Relaxed structures: amorphous Ta50Ti37Bi13 oxide

A learned potential made each cell by melting and quenching, and DFT then relaxed it at 0 K.

A cell of the glass, with its volume free (Bi4O70Ta16Ti12), relaxed in r2SCAN+rVV10:
102
Lattice="11.0866 0 0 0 11.0866 0 0 0 11.0866" pbc="T T T"
O 9.547 0.105 0.04
O 1.731 2.999 0.088
O 8.617 2.644 0.482
O 8.328 8.441 0.485
O 4.04 0.336 0.846
O 0.786 10.025 0.793
O 6.949 0.475 0.926
Ta 2.633 9.869 0.866
O 7.693 6.195 1.269
O 2.944 8.133 1.352
Ti 1.519 6.841 1.491
O 6.49 3.684 1.552
O 10.691 6.965 1.649
O 1.989 5.134 1.685
O 0.605 1.461 1.827
Ta 10.519 0.036 1.91
Ta 1.496 3.251 1.959
O 10.688 3.965 2.042
Ta 7.394 2.096 2.069
Ta 9.045 7.441 2.242
O 9.043 1 2.535
O 9.583 9.432 2.525
O 3.184 2.549 2.554
Ti 7.017 5.041 2.678
O 2.604 10.599 2.701
Ti 4.165 0.887 2.843
O 7.167 8.099 2.824
O 5.354 5.66 2.9
O 5.814 1.689 3.11
O 5.287 10.296 3.202
O 8.208 3.343 3.292
O 8.871 5.702 3.258
O 1.489 7.486 3.305
Ta 9.973 4.138 3.743
O 0.168 10.668 3.872
O 0.778 3.101 3.999
Ta 6.434 9.168 4.05
O 9.685 7.726 4.233
Bi 4.506 4.239 4.315
O 2.504 5.13 4.314
O 3.407 0.834 4.553
Ta 2.107 10.48 4.62
Ta 9.884 9.457 4.677
O 7.988 10.073 4.672
O 6.849 4.955 4.795
O 11.01 5.448 4.778
Ta 1.439 6.647 4.927
O 3.541 9.357 5.017
O 5.754 7.846 5.274
O 9.582 2.975 5.377
Ti 1.526 3.72 5.61
O 0.837 8.722 5.56
O 2.961 7.199 6.049
O 3.08 3.045 6.058
O 4.63 5.416 6.224
Ti 6.483 5.953 6.175
O 1.684 0.111 6.332
Ti 4.34 8.437 6.405
O 1.59 5.321 6.619
O 7.932 7.199 6.572
O 9.604 9.512 6.6
Bi 3.659 1.154 7.127
O 0.627 2.904 7.1
Ta 9.84 2.935 7.193
O 9.606 4.818 7.413
Bi 7.044 0.476 7.54
O 5.867 2.346 7.574
O 5.852 9.263 7.551
O 3.378 9.584 7.617
O 9.151 1.188 7.692
O 6.873 4.966 7.653
Ta 3.161 5.845 7.689
Bi 1.215 9.292 7.728
Ta 8.811 8.221 7.827
O 4.445 7.305 8.056
O 1.898 7.251 8.333
O 10.477 7.547 8.299
O 4.264 4.556 8.66
O 2.597 1.831 8.805
Ti 5.843 3.743 8.846
O 8.34 3.214 8.865
Ti 8.567 5.125 8.905
O 4.917 0.113 8.984
O 1.748 4.856 9.044
O 8.29 9.635 9.044
O 8.015 6.996 9.241
Ta 4.764 9.033 9.188
O 10.785 2.37 9.44
Ti 1.466 3.03 9.403
Ti 0.495 6.288 9.375
O 7.409 0.795 9.643
O 10.06 5.354 9.928
Ta 9.074 1.829 10.037
O 6.864 4.93 10.123
O 3.151 9.512 10.125
O 5.441 2.51 10.28
O 5.382 7.504 10.351
Ti 5.396 0.793 10.643
O 6.007 9.805 10.562
Ti 6.898 6.645 10.7
O 1.101 7.093 10.781
Ta 7.862 10.091 10.869

A cell of the glass, with its volume free (Bi4O70Ta16Ti12), relaxed in r2SCAN+rVV10:
102
Lattice="10.9952 0 0 0 10.9952 0 0 0 10.9952" pbc="T T T"
O 8.382 6.415 0.177
O 2.061 3.8 0.28
O 10.268 3.375 0.409
Ti 6.157 6.423 0.381
O 0.376 9.734 0.402
O 1.406 1.11 0.564
O 3.442 9.638 0.724
O 9.351 0.68 1.041
Ta 3.609 4.423 1.118
Ti 3.208 7.868 1.279
O 9.094 8.554 1.272
O 6.081 2.068 1.448
O 5.789 4.843 1.53
Ta 0.128 0.156 1.68
O 10.645 5.744 1.725
O 2.694 5.88 1.941
O 7.017 6.949 2.063
Ta 10.168 3.797 2.164
Ta 9.006 6.891 2.191
Ta 6.911 3.523 2.312
O 4.716 7.709 2.342
O 8.454 4.876 2.404
O 1.936 8.11 2.507
O 0.142 2.126 2.63
O 3.769 3.273 2.569
O 8.584 2.54 2.678
Bi 8.014 0.358 3.022
O 1.438 10.712 2.976
Ta 1.238 6.424 3.155
O 9.828 10.207 3.279
O 0.74 4.374 3.377
O 10.573 7.421 3.403
Ti 6.076 7.547 3.554
O 8.265 7.757 3.869
O 6.119 3.466 3.957
Ti 4.348 2.433 4.194
O 6.122 9.283 4.232
O 5.228 0.889 4.499
O 2.578 1.764 4.462
Ta 0.855 2.742 4.524
Ti 9.777 8.746 4.594
O 5.5 6.198 4.653
O 1.981 6.355 4.804
O 0.152 1.067 4.873
Ta 1.629 10.717 4.889
O 8.445 1.001 5.004
O 3.359 9.955 4.98
O 10.018 3.532 5.176
O 0.605 9.229 5.263
O 7.833 5.256 5.444
Ti 5.154 10.208 5.407
Ti 6.01 4.698 5.615
O 4.276 3.468 5.683
O 10.202 6.997 5.915
O 1.533 3.405 6.187
Ti 9.382 5.262 6.229
O 9.085 9.204 6.207
Ta 9.019 2.176 6.325
O 6.978 2.745 6.318
Bi 2.829 7.523 6.671
O 4.765 8.748 6.729
O 1.887 0.508 6.783
O 6.387 10.735 6.873
O 10.528 1.449 7.145
Ta 2.834 2.463 7.232
O 4.382 1.333 7.278
O 5.704 5.193 7.278
O 9.044 3.859 7.442
Ta 6.27 1.613 7.644
Ta 9.876 8.071 7.551
O 9.22 6.225 7.926
O 0.94 7.816 7.965
O 8.272 1.399 8.082
Ti 0.586 0.467 8.181
O 3.394 3.91 8.239
O 10.629 9.892 8.329
O 3.792 6.599 8.384
O 7.988 8.373 8.458
Bi 5.959 9.298 8.451
O 1.813 1.964 8.834
O 5.892 3.072 8.803
Ta 4.763 5.084 8.966
O 0.181 4.285 9.205
O 2.039 10.229 9.329
O 6.431 0.702 9.498
Bi 8.963 4.715 9.511
O 10.479 1.393 9.68
O 10.132 7.825 9.721
O 6.509 5.534 9.776
Ta 0.912 8.675 9.817
Ta 8.655 1.057 10.077
Ti 0.792 3.002 10.169
O 8.312 10.208 10.277
Ti 5.688 2.146 10.54
Ta 8.371 8.322 10.484
O 4.157 1.127 10.564
O 4.584 3.731 10.585
O 7.755 2.606 10.662
O 2.017 7.551 10.71
O 6.457 8.17 10.726
Ti 2.785 0.063 10.859
O 4.323 6.174 10.965

A cell of the glass, with its volume free (Bi4O68Ta16Ti11), relaxed in r2SCAN+rVV10:
99
Lattice="11.1776 0 0 0 11.1776 0 0 0 11.1776" pbc="T T T"
O 3.742 9.649 0.085
O 3.705 3.567 0.517
O 6.869 4.64 0.488
O 5.696 0.715 0.666
O 0.926 2.014 0.803
O 7.411 7.275 0.759
Ti 7.402 9.123 0.756
Bi 4.806 5.345 0.874
Ta 0.477 5.487 0.854
Ti 8.401 5.775 1.023
Bi 2.098 9.12 1.267
O 8.193 2.421 1.424
O 10.178 4.5 1.409
O 0.031 7.188 1.708
O 7.737 10.755 1.832
O 5.801 9.072 1.95
Ta 6.851 1.371 2.067
O 1.738 5.116 2.174
Ta 0.78 1.228 2.496
O 1.982 11.011 2.531
O 8.772 6.255 2.719
O 9.24 8.993 2.713
O 10.261 0.489 2.813
O 5.465 2.332 2.895
O 4.886 5.185 3.018
Ta 10.224 7.501 3.279
O 3.432 8.592 3.371
Ta 8.764 10.7 3.612
O 1.036 2.591 3.69
Ta 5.264 9.29 3.651
O 7.652 1.035 3.863
O 0.612 8.571 3.865
O 5.012 11.129 3.871
Bi 1.611 4.634 4.31
O 5.812 7.452 4.316
O 10.918 5.782 4.369
O 7.194 9.537 4.353
Ti 5.093 1.763 4.67
Ta 5.694 5.293 4.7
Ta 2.207 8.489 4.859
O 9.263 7.58 5.035
O 5.826 3.519 5.089
O 7.513 5.758 5.129
Ti 7.426 7.863 5.19
O 3.437 2.138 5.279
O 9.661 10.383 5.271
O 2.164 6.805 5.42
Ti 9.369 5.543 5.516
O 9.675 3.778 5.728
O 3.873 9.273 5.871
O 4.666 5.871 6.168
O 1.392 9.743 6.208
O 5.875 1.041 6.257
O 0.181 1.242 6.301
Ti 10.957 10.689 6.498
O 1.363 3.677 6.798
O 6.844 8.28 6.778
Ti 10.151 2.492 6.916
Ti 2.838 2.5 7.037
O 9.328 6.174 7.177
O 8.712 1.526 7.254
O 4.054 3.71 7.427
O 2.816 0.609 7.548
Ta 3.142 9.982 7.463
Ta 6.838 1.229 7.805
O 6.683 3.289 7.803
Ta 4.327 5.583 8.036
O 7.218 10.524 8.113
O 10.501 10.473 8.193
O 2.557 5.853 8.488
O 5.171 7.25 8.546
O 2.196 8.741 8.532
O 10.589 3.173 8.585
Ti 0.97 4.149 8.613
Ta 6.427 8.818 8.575
O 4.657 9.919 8.628
O 0.126 5.84 8.676
O 2.249 2.808 9.015
Ta 9.456 6.646 9.043
O 5.459 1.154 9.128
O 7.977 7.82 9.103
Ti 1.328 7.27 9.205
O 10.749 8.131 9.237
O 8.306 5.02 9.322
Ta 6.896 3.876 9.541
O 5.144 4.763 9.596
O 7.705 2.24 9.958
Ta 10.393 10.067 10.099
O 6.362 9.564 10.477
Ta 4.703 11.1 10.488
O 9.881 0.588 10.583
O 1.072 4.267 10.607
O 3.183 1.01 10.68
Ti 2.412 2.656 10.881
O 9.78 6.243 10.93
O 1.628 6.95 10.904
Bi 9.656 2.615 10.966
O 0.811 10.023 10.991
O 9.049 9.25 11.104

A cell of the glass, with its volume free (Bi4O70Ta16Ti12), relaxed in r2SCAN+rVV10:
102
Lattice="11.0923 0 0 0 11.0923 0 0 0 11.0923" pbc="T T T"
Ta 0.669 4.436 0.024
O 8.051 6.885 0.052
O 10.336 8.665 0.086
O 7.109 9.843 0.143
O 6.476 1.452 0.188
O 2.406 6.87 0.191
O 0.052 0.489 0.349
Ta 6.299 8.29 0.7
O 6.323 4.941 0.994
O 10.607 5.823 1.045
O 4.688 8.937 1.232
O 2.104 4.587 1.381
Bi 9.656 1.702 1.551
O 0.091 3.24 1.575
O 4.298 0.322 1.728
Ta 5.725 1.515 1.865
O 4.466 3.063 1.909
Ti 2.582 6.454 2.042
O 7.009 7.948 2.396
O 7.201 0.189 2.49
O 1.884 10.833 2.493
Bi 2.333 2.773 2.591
Ti 5.622 4.515 2.583
O 2.792 8.178 2.706
Ta 3.551 9.875 2.727
O 4.162 5.738 2.796
O 10.637 0.574 2.976
O 6.682 2.891 2.976
Bi 10.459 5.313 3.157
O 1.205 6.266 3.234
O 7.189 5.401 3.433
O 9.272 2.77 3.539
O 9.344 7.256 3.781
O 5.136 9.651 3.884
O 5.305 1.097 4.036
Ta 7.391 7.087 4.054
Ti 6.725 10.839 4.102
Ta 0.844 11.032 4.155
O 0.064 9.265 4.273
O 2.331 4.054 4.389
O 5.132 4.109 4.582
O 2.814 10.352 4.603
O 1.586 1.696 4.754
O 5.583 7.127 4.825
O 7.287 9.17 4.904
Ta 6.115 2.538 5.04
O 7.612 1.138 5.129
Ti 10.086 8.25 5.235
Ta 9.297 2.361 5.313
Bi 3.86 5.648 5.328
O 10.293 0.727 5.47
O 10.783 3.624 5.459
O 7.702 3.614 5.829
Ta 5.438 8.851 5.804
Ta 1.514 3.289 6.012
O 8.058 6.592 5.972
O 10.986 6.961 6.097
O 3.642 8.286 6.261
O 1.035 10.46 6.312
O 4.878 10.582 6.341
Ti 2.849 9.996 6.429
O 5.297 2.091 6.613
O 9.285 9.116 6.625
O 3.263 3.899 6.861
O 5.595 5.523 7.007
Ta 7.494 5.168 7.114
Ti 11.068 0.636 7.248
O 1.035 4.812 7.292
O 1.204 1.943 7.356
O 9.599 2.104 7.429
O 6.326 8.342 7.42
O 9.44 4.923 7.809
Ti 4.571 0.893 7.907
Ta 11.082 6.225 7.861
O 3.027 11.03 7.912
Ti 8.269 8.468 7.979
O 1.276 7.566 8.469
O 7.343 3.815 8.619
O 3.546 6.184 8.626
Ti 5.199 7.051 8.623
O 7.244 6.414 8.685
O 10.874 10.703 8.739
Ta 3.644 4.129 8.792
O 9.623 7.443 8.825
O 5.888 0.184 8.893
O 4.011 2.285 8.952
O 8.173 9.878 8.965
Ta 9.167 3.096 9.068
O 4.23 8.498 9.09
O 5.24 4.583 9.699
Ti 2.615 7.785 9.714
O 8.587 1.466 9.811
O 0.009 5.766 9.842
O 2.189 4.122 9.937
Ti 7.247 0.165 10.009
O 10.826 3.126 10.014
Ta 6.986 5.202 10.332
O 1.996 9.47 10.409
Ta 0.264 10.099 10.444
O 5.68 6.978 10.487
O 8.633 4.312 10.646
Ti 9.808 6.985 10.749

A cell of the glass, with its volume free (Bi4O70Ta16Ti12), relaxed in r2SCAN+rVV10:
102
Lattice="11.0289 0 0 0 11.0289 0 0 0 11.0289" pbc="T T T"
O 2.553 7.952 0.044
O 5.178 9.045 0.032
Ta 1.363 0.835 0.328
Ti 5.971 2.125 0.549
O 7.632 2.832 0.563
O 8.383 10.375 0.62
O 2.815 10.732 0.617
O 10.102 7.354 0.853
O 2.014 2.64 0.986
Ti 2.823 6.085 0.994
Ti 3.533 9.109 1.22
Ta 6.557 10.198 1.228
O 7.771 5.945 1.338
Ta 5.979 6.691 1.585
O 4.782 2.488 1.832
O 1.271 5.863 1.8
O 6.854 8.351 1.76
O 4.175 7.396 1.866
O 0.316 0.849 2.008
O 6.788 0.88 2.23
O 3.737 4.855 2.183
O 4.896 10.11 2.323
Ta 3.067 3.025 2.554
O 10.27 9.523 2.648
Ti 10.216 7.716 2.66
O 2.645 9.238 2.928
O 10.058 5.666 3.143
O 2.857 1.211 3.207
O 5.883 5.883 3.316
O 1.458 3.765 3.519
Ta 10.559 0.146 3.562
Ti 3.781 10.815 3.638
Ta 0.767 5.486 3.734
O 0.718 7.599 3.716
O 9.035 1.236 3.832
O 8.695 7.688 3.808
O 2.696 6.275 4.015
Ta 7.12 1.23 4.083
O 7.29 10.2 4.149
O 3.99 3.506 4.339
Ti 4.308 5.216 4.31
O 6.971 3.035 4.541
O 5.212 0.696 4.583
Bi 7.781 5.637 4.599
Ta 2.57 8.141 4.633
O 0.883 0.439 4.788
Ta 8.3 9.019 5.131
O 3.281 9.936 5.197
O 9.841 10.01 5.208
O 4.29 7.516 5.458
O 0.143 5.717 5.711
O 5.849 5.08 5.818
O 10.896 2.875 5.946
O 7.214 7.396 5.954
O 3.388 5.302 6.11
O 1.469 8.081 6.125
O 7.469 1.331 6.333
O 8.54 4.437 6.377
O 2.643 1.926 6.458
Bi 4.287 0.538 6.614
Ti 6.726 3.338 6.55
Bi 0.677 1.159 6.783
O 5.045 2.631 6.814
O 7.5 9.678 6.819
Ti 10.259 4.222 6.934
Ti 3.353 3.72 7.013
O 9.381 7.904 6.98
Ta 4.787 6.546 7.094
Ta 0.062 7.177 7.175
Ta 7.646 0.255 7.903
O 1.854 3.903 7.908
Ta 7.506 7.906 7.996
O 5.504 8.394 7.957
O 4.531 4.794 8.188
O 10.794 5.671 8.23
O 6.488 6.248 8.167
O 3.295 7.067 8.197
O 7.165 3.322 8.324
O 5.768 0.316 8.351
O 9.511 10.792 8.382
O 9.924 3.179 8.462
O 0.756 8.205 8.644
O 3.478 9.757 8.924
Ti 2.461 8.263 9.231
O 7.294 9.531 9.216
Ti 5.311 9.782 9.334
O 8.559 7.276 9.484
O 7.967 1.26 9.56
Ti 5.814 4.734 9.552
O 1.617 1.598 9.661
Ta 8.596 3.158 9.906
Bi 1.124 3.814 9.947
O 7.677 4.89 9.995
Ta 9.538 0.045 10.307
O 5.273 3.181 10.256
O 2.706 5.194 10.517
O 10.101 1.773 10.749
O 0.216 10.4 10.68
O 9.909 4.486 10.842
O 5.806 0.325 10.917
O 5.439 5.957 10.939
Ta 8.998 6.131 10.962

A cell of the glass, with its volume free (Bi5O67Ta15Ti11), relaxed in r2SCAN+rVV10:
98
Lattice="11.0368 0 0 0 11.0368 0 0 0 11.0368" pbc="T T T"
O 7.507 10.363 0.049
O 5.58 1.707 0.376
Bi 6.686 8.009 0.646
Ta 8.611 3.937 0.817
O 7.197 5.481 0.792
Bi 0.418 1.171 1.038
O 3.398 2.879 1.224
O 8.984 2.076 1.362
Ti 9.88 6.969 1.376
O 9.756 10.578 1.444
Ti 8.173 0.345 1.532
O 5.087 6.688 1.793
O 5.703 9.454 1.831
O 9.537 5.246 1.924
O 1.825 10.751 1.856
Ta 5.278 2.445 2.097
O 6.931 3.465 2.124
O 8.371 8.027 2.072
Ti 6.229 5.265 2.402
O 10.827 8.088 2.483
O 0.969 2.573 2.581
O 2.246 5.269 2.565
O 2.551 8.05 2.557
O 6.18 0.977 2.827
O 4.673 4.303 2.803
Ti 3.552 6.569 2.861
Ti 9.565 9.301 3.043
Ta 2.507 3.473 3.058
O 7.941 10.46 3.12
Ta 2.132 9.741 3.368
O 3.862 2.002 3.473
Ta 5.874 10.165 3.541
O 3.955 10.007 3.569
O 11.019 10.567 3.761
O 6.879 5.847 3.991
O 6.365 8.584 4.425
O 4.262 6.603 4.487
O 2.276 0.358 4.786
O 9.218 8.855 4.764
O 2.369 3.693 4.962
O 1.319 8.925 5.131
O 5.985 2.819 5.181
Ta 6.067 6.915 5.343
O 5.446 10.954 5.439
Ta 0.562 0.004 5.508
Bi 4.128 1.611 5.603
O 0.01 5.2 5.857
O 0.061 1.718 5.995
O 8.4 4.569 6.094
O 8.357 1.528 6.402
Ta 7.331 3.068 6.408
Ti 1.779 4.709 6.425
O 2.094 6.657 6.38
O 7.611 7.418 6.4
O 4.795 8.178 6.553
Ta 8.786 8.873 6.577
O 10.047 10.52 6.715
O 5.594 5.798 6.88
O 10.41 7.76 7.018
Ta 1.248 8.282 6.986
O 7.343 10.094 7.027
Ti 5.36 9.795 7.133
O 1.573 10.265 7.156
Ta 9.957 4.864 7.318
O 3.259 4.798 7.482
Ti 3.873 6.558 7.561
O 3.964 10.87 7.637
Ta 9.949 1.35 7.655
O 0.784 3.811 7.828
O 6.351 3.387 7.993
O 9.4 3.166 8.061
O 2.749 8.061 8.262
O 8.784 6.056 8.369
O 0.633 1.105 8.551
Ta 2.403 0.35 8.694
O 0.108 5.878 8.69
O 8.78 8.865 8.702
O 6.396 0.876 8.843
O 5.9 9.287 8.904
Bi 6.358 5.434 9.039
O 0.502 8.581 9.004
O 9.042 0.516 9.06
O 3.389 1.909 9.232
O 4.536 6.616 9.219
Ta 7.466 10.371 9.169
Ta 9.979 7.365 9.313
Ti 0.666 4.245 9.728
Ti 6.072 2.423 9.77
O 4.926 3.956 10.077
O 2.279 4.949 10.219
O 2.331 10.325 10.169
O 7.544 3.292 10.338
Bi 2.136 8.106 10.357
Ti 3.183 3.347 10.472
O 1.307 2.709 10.555
O 10.065 4.164 10.657
O 8.807 7.3 10.799
O 0.143 7.064 10.985
